Relaxed surfaces of AlGa3N4 (P63mc)

Miller indices refer to the conventional cell with roughly a = 6.3 Å, c = 5.1 Å. A slab's termination, or an adsorbate's site, needn't be the most stable one. Unless it was free, the lattice is the bulk crystal's, which may come from another functional.

A (10-10) slab (4 Al, 12 Ga and 16 N atoms), relaxed in r2SCAN:
32
Lattice="5.1397 0 0 0 6.3245 0 0 0 23.0626" pbc="T T F"
N 0.635 1.548 7.02
N 0.635 4.777 7.02
Ga 2.428 1.576 7.241
Ga 2.428 4.748 7.241
Al 0.032 0 7.793
Ga 0.036 3.162 7.783
N 3.283 0 7.853
N 3.223 3.162 7.92
N 0.617 0 9.664
Ga 2.563 0 9.748
N 0.694 3.162 9.706
Al 2.574 3.162 9.752
Ga 0.02 1.589 10.589
N 3.198 1.61 10.601
Ga 0.02 4.736 10.589
N 3.198 4.715 10.601
N 0.628 1.61 12.461
Ga 2.59 1.589 12.474
N 0.628 4.715 12.461
Ga 2.59 4.736 12.474
Ga 5.133 0 13.315
Al 0.004 3.162 13.311
N 3.187 0 13.399
N 3.264 3.162 13.356
N 0.654 3.162 15.143
N 0.713 0 15.209
Al 2.602 0 15.269
Ga 2.605 3.162 15.279
Ga 4.998 1.576 15.822
Ga 4.998 4.748 15.822
N 3.205 1.548 16.043
N 3.205 4.777 16.043

A (11-20) slab (8 Al, 24 Ga and 32 N atoms), relaxed in r2SCAN:
64
Lattice="5.1397 0 0 0 10.9544 0 0 0 26.5785" pbc="T T F"
N 0.652 0.94 6.985
N 3.222 10.014 6.985
Ga 2.456 0.728 7.154
Ga 5.026 10.227 7.154
Al 0.029 1.912 8.44
Al 2.599 9.042 8.44
N 3.277 1.865 8.477
N 0.707 9.089 8.477
N 0.64 3.635 8.582
N 3.21 7.319 8.582
Ga 2.444 3.537 8.786
Ga 5.014 7.417 8.786
N 0.613 0.941 10.051
Ga 2.573 0.894 10.113
Ga 0.016 4.557 10.104
Ga 2.586 6.397 10.104
N 3.183 10.014 10.051
Ga 0.003 10.061 10.113
N 3.208 4.55 10.192
N 0.638 6.405 10.192
Ga 0.015 1.845 11.671
N 3.191 1.868 11.679
N 0.69 3.666 11.732
N 3.26 7.289 11.732
N 0.621 9.086 11.679
Ga 2.584 9.109 11.671
Al 2.578 3.659 11.75
Al 0.008 7.296 11.75
N 0.623 0.933 13.287
Ga 2.579 0.915 13.273
N 3.193 4.545 13.292
Ga 0.01 4.562 13.306
N 0.623 6.41 13.292
Ga 2.579 6.392 13.306
Ga 0.01 10.04 13.273
N 3.193 10.022 13.287
Al 0.008 1.819 14.828
N 3.26 1.811 14.847
N 0.69 9.143 14.847
Al 2.578 9.136 14.828
N 0.621 3.609 14.9
Ga 2.584 3.632 14.908
Ga 0.015 7.323 14.908
N 3.191 7.346 14.9
N 0.638 0.928 16.387
N 3.208 10.027 16.387
Ga 2.586 0.92 16.475
N 3.183 4.536 16.527
Ga 0.003 4.584 16.465
N 0.613 6.418 16.527
Ga 2.573 6.371 16.465
Ga 0.016 10.035 16.475
Ga 5.014 1.94 17.793
Ga 2.444 9.014 17.793
N 3.21 1.842 17.997
N 0.64 9.112 17.997
N 0.707 3.612 18.102
Al 2.599 3.565 18.139
N 3.277 7.342 18.102
Al 0.029 7.39 18.139
Ga 5.026 4.75 19.424
Ga 2.456 6.205 19.424
N 3.222 4.537 19.593
N 0.652 6.417 19.593

A (21-30) slab (10 Al, 30 Ga and 40 N atoms), relaxed in r2SCAN:
80
Lattice="5.1397 0 0 0 16.7332 0 0 0 25.6618" pbc="T T F"
N 0.653 0.021 6.983
Ga 2.457 16.576 7.189
N 3.223 14.906 7.326
Ga 5.027 15.147 7.452
N 0.641 2.95 8.04
Al 0.031 1.241 8.237
N 3.28 1.201 8.283
Ga 2.436 2.89 8.256
Al 2.602 14.221 8.936
N 0.708 14.277 8.965
N 0.638 5.995 9.117
Ga 0.038 4.218 9.3
Ga 2.432 5.891 9.314
N 3.225 4.169 9.424
N 3.209 12.548 9.373
Ga 5.013 12.684 9.555
N 0.617 0.59 10.002
Ga 2.576 0.552 10.074
N 0.636 8.931 10.107
Al 0.035 7.21 10.348
Ga 2.437 8.884 10.327
N 3.184 15.472 10.344
N 3.284 7.186 10.405
Ga 0.004 15.534 10.391
N 0.694 3.584 11.118
Ga 2.591 11.943 11.051
N 0.643 11.961 11.124
Al 2.578 3.566 11.156
Ga 0.022 1.8 11.411
N 3.197 1.809 11.423
Ga 0.021 10.134 11.42
N 3.213 10.147 11.498
N 0.616 6.61 12.126
N 0.625 14.877 12.121
Ga 2.596 14.897 12.121
Ga 2.566 6.577 12.198
Ga 0.024 4.796 12.47
N 3.198 4.767 12.471
Al 0.006 13.12 12.473
N 3.262 13.108 12.476
N 0.628 1.209 13.191
Ga 2.594 1.18 13.192
N 0.692 9.602 13.186
Al 2.575 9.589 13.189
Ga 0.027 7.813 13.541
N 3.195 7.832 13.541
N 3.185 16.099 13.535
Ga 5.136 16.133 13.464
N 0.627 4.167 14.239
N 0.643 12.563 14.164
Ga 2.591 12.575 14.242
Ga 2.592 4.176 14.251
Al 0.008 2.41 14.506
N 3.264 2.392 14.544
N 3.213 10.748 14.537
Ga 0.021 10.766 14.611
N 0.615 7.237 15.317
Ga 2.574 7.175 15.271
Ga 5.007 13.825 15.335
N 0.714 15.523 15.257
Al 2.605 15.499 15.313
Ga 0.006 5.424 15.588
N 3.206 13.778 15.555
N 3.187 5.386 15.66
Ga 2.443 10.025 16.107
N 0.655 1.807 16.237
Ga 5.002 0.085 16.348
N 0.64 10.162 16.289
Ga 2.608 1.758 16.362
N 3.208 16.714 16.545
N 3.278 8.432 16.697
Al 0.032 8.488 16.726
Ga 5.006 3.086 17.406
Al 2.601 4.735 17.425
N 0.71 4.775 17.379
N 3.211 3.026 17.621
Ga 2.457 7.562 18.209
N 0.654 7.803 18.336
Ga 5.026 6.134 18.473
N 3.223 5.955 18.679
